Relaxed structures: Fm-3m Au(100) on Fm-3m LaN(100)

8 cells of Au(100) on 5 of LaN(100), with [010] along [01-3]; the film is strained by +1.7% and +1.7% in the plane and −3.1% along its normal. The learned potential PET-MAD placed the film on the substrate, for up to three pairs of terminations. DFT then relaxed up to 6 Å on each side of the interface, with the rest of the substrate held and the rest of the film rigid, and the same atoms of each slab alone.

The interface (Au48La45N45), relaxed in r2SCAN+rVV10:
138
Lattice="3.7406 7.4812 0 -7.4812 3.7406 0 0 0 48" pbc="T T F"
La -7.479 3.743 7.2
La -3.738 3.743 7.2
La 0.002 3.743 7.2
La -3.738 7.483 7.2
La 0.002 7.484 7.2
N -1.877 1.858 7.294
N -5.617 5.598 7.294
N -1.877 5.598 7.294
N 1.864 5.598 7.294
N -1.877 9.339 7.294
N -0.004 0.003 9.646
N -3.744 3.743 9.646
N -0.004 3.743 9.646
N -3.744 7.484 9.646
N -0.004 7.484 9.646
La -1.868 1.871 9.727
La -5.608 5.611 9.727
La -1.868 5.611 9.727
La 1.873 5.611 9.727
La -1.868 9.352 9.727
La 0 0 12.321
N -1.87 1.87 12.321
La -3.741 3.741 12.321
La 0 3.741 12.321
N -5.611 5.611 12.321
N -1.87 5.611 12.321
N 1.87 5.611 12.321
La -3.741 7.481 12.321
La 0 7.481 12.321
N -1.87 9.351 12.321
N 0 0 14.966
La -1.87 1.87 14.966
N -3.741 3.741 14.966
N 0 3.741 14.966
La -5.611 5.611 14.966
La -1.87 5.611 14.966
La 1.87 5.611 14.966
N -3.741 7.481 14.966
N 0 7.481 14.966
La -1.87 9.351 14.966
La 0 0 17.611
N -1.87 1.87 17.611
La -3.741 3.741 17.611
La 0 3.741 17.611
N -5.611 5.611 17.611
N -1.87 5.611 17.611
N 1.87 5.611 17.611
La -3.741 7.481 17.611
La 0 7.481 17.611
N -1.87 9.351 17.611
N 0 0 20.256
La -1.87 1.87 20.256
N -3.741 3.741 20.256
N 0 3.741 20.256
La -5.611 5.611 20.256
La -1.87 5.611 20.256
La 1.87 5.611 20.256
N -3.741 7.481 20.256
N 0 7.481 20.256
La -1.87 9.351 20.256
La 0 0 22.901
N -1.87 1.87 22.901
La -3.741 3.741 22.901
La 0 3.741 22.901
N -5.611 5.611 22.901
N -1.87 5.611 22.901
N 1.87 5.611 22.901
La -3.741 7.481 22.901
La 0 7.481 22.901
N -1.87 9.351 22.901
La -5.6 5.614 25.548
La 1.865 5.622 25.55
La -1.871 9.348 25.513
La -1.867 1.859 25.55
N 0 3.744 25.591
N -3.73 3.761 25.595
La -1.88 5.606 25.552
N -3.747 7.459 25.597
N 0.021 7.471 25.596
N 3.718 7.488 25.596
N -1.864 9.352 27.859
N -1.839 1.841 27.978
N -5.579 5.644 27.973
N -1.898 5.583 27.989
N 1.84 5.642 27.983
La 0.003 3.746 28.116
La -3.794 3.715 28.165
La -3.69 7.494 28.166
La -0.021 7.533 28.17
La -3.724 11.168 28.162
Au -5.793 5.579 30.144
Au -1.867 2.061 30.156
Au 1.916 5.45 30.163
Au -1.707 5.618 30.176
Au -3.042 7.81 31.231
Au -0.252 8.151 31.242
Au -4.343 3.49 31.256
Au -3.418 10.593 31.251
Au 0.017 3.737 31.432
Au -2.247 2.745 32.786
Au 2.302 4.699 32.763
Au -6.427 5.223 32.774
Au -0.901 6.027 32.776
Au -3.66 5.645 32.879
Au 1.902 7.463 32.885
Au -1.816 9.375 33.209
Au -0.752 1.857 34.889
Au -4.61 3.824 34.867
Au -1.822 4.563 34.892
Au 0.883 5.633 34.905
Au -5.524 6.669 34.903
Au -2.736 7.437 34.874
Au 0.119 8.432 34.874
Au -3.747 10.298 34.871
Au -2.742 2.817 36.882
Au 0.064 3.752 36.882
Au -6.482 4.687 36.882
Au -3.677 5.622 36.882
Au -0.871 6.557 36.882
Au 1.934 7.492 36.882
Au -4.612 8.428 36.882
Au -1.806 9.363 36.882
Au -0.871 1.879 38.888
Au -4.612 3.75 38.888
Au -1.806 4.685 38.888
Au 0.999 5.62 38.888
Au -5.547 6.555 38.888
Au -2.741 7.49 38.888
Au 0.064 8.426 38.888
Au -3.677 10.296 38.888
Au -2.74 2.816 40.858
Au 0.066 3.751 40.858
Au -6.48 4.686 40.858
Au -3.675 5.622 40.858
Au -0.869 6.557 40.858
Au 1.936 7.492 40.858
Au -4.61 8.427 40.858
Au -1.805 9.362 40.858

The strained slab of Fm-3m Au(100) alone (Au48), relaxed in r2SCAN+rVV10:
48
Lattice="3.7406 7.4812 0 -7.4812 3.7406 0 0 0 23.04" pbc="T T F"
Au -0.869 1.875 6.581
Au -4.61 3.748 6.581
Au -1.805 4.683 6.581
Au 1 5.616 6.581
Au -5.546 6.553 6.581
Au -2.74 7.49 6.582
Au 0.065 8.422 6.581
Au -3.674 10.293 6.582
Au -2.74 2.811 8.554
Au 0.064 3.746 8.555
Au -6.481 4.683 8.556
Au -3.675 5.617 8.554
Au -0.87 6.552 8.556
Au 1.935 7.486 8.554
Au -4.612 8.422 8.555
Au -1.804 9.358 8.556
Au -0.871 1.876 10.533
Au -4.61 3.747 10.533
Au -1.805 4.682 10.533
Au 1 5.617 10.533
Au -5.546 6.552 10.533
Au -2.741 7.488 10.533
Au 0.065 8.422 10.533
Au -3.676 10.293 10.532
Au -2.74 2.811 12.519
Au 0.065 3.746 12.519
Au -6.481 4.681 12.519
Au -3.676 5.617 12.519
Au -0.87 6.552 12.519
Au 1.935 7.487 12.519
Au -4.611 8.422 12.519
Au -1.805 9.357 12.519
Au -0.87 1.874 14.525
Au -4.611 3.744 14.525
Au -1.805 4.679 14.525
Au 1 5.614 14.525
Au -5.546 6.55 14.525
Au -2.74 7.485 14.525
Au 0.065 8.42 14.525
Au -3.675 10.29 14.525
Au -2.739 2.81 16.495
Au 0.067 3.746 16.495
Au -6.479 4.681 16.495
Au -3.674 5.616 16.495
Au -0.868 6.551 16.495
Au 1.937 7.486 16.495
Au -4.609 8.421 16.495
Au -1.803 9.357 16.495
